Relaxed surfaces of TlMo2O5 (C2/m)

Miller indices refer to the conventional cell with roughly a = 26.6 Å, b = 4.0 Å, c = 4.0 Å, beta = 92.5°. A slab's termination, or an adsorbate's site, needn't be the most stable one. Unless it was free, the lattice is the bulk crystal's, which may come from another functional.

A (100) slab (4 Mo, 10 O and 2 Tl atoms), relaxed in r2SCAN:
16
Lattice="3.9624 0 0 0 3.98 0 0 0 25.5603" pbc="T T F"
Tl 0 2.961 7.308
O 1.981 0.663 7.79
O 0 0.827 9.637
Mo 1.981 0.931 9.584
O 1.981 2.737 9.638
O 1.981 0.635 11.699
Mo 0 0.707 11.801
O 0 2.674 11.806
O 0 0.265 13.755
Mo 0 2.232 13.759
O 1.981 2.304 13.862
O 1.981 0.202 15.922
O 0 2.112 15.924
Mo 1.981 2.007 15.976
O 1.981 2.275 17.77
Tl 0 3.957 18.252
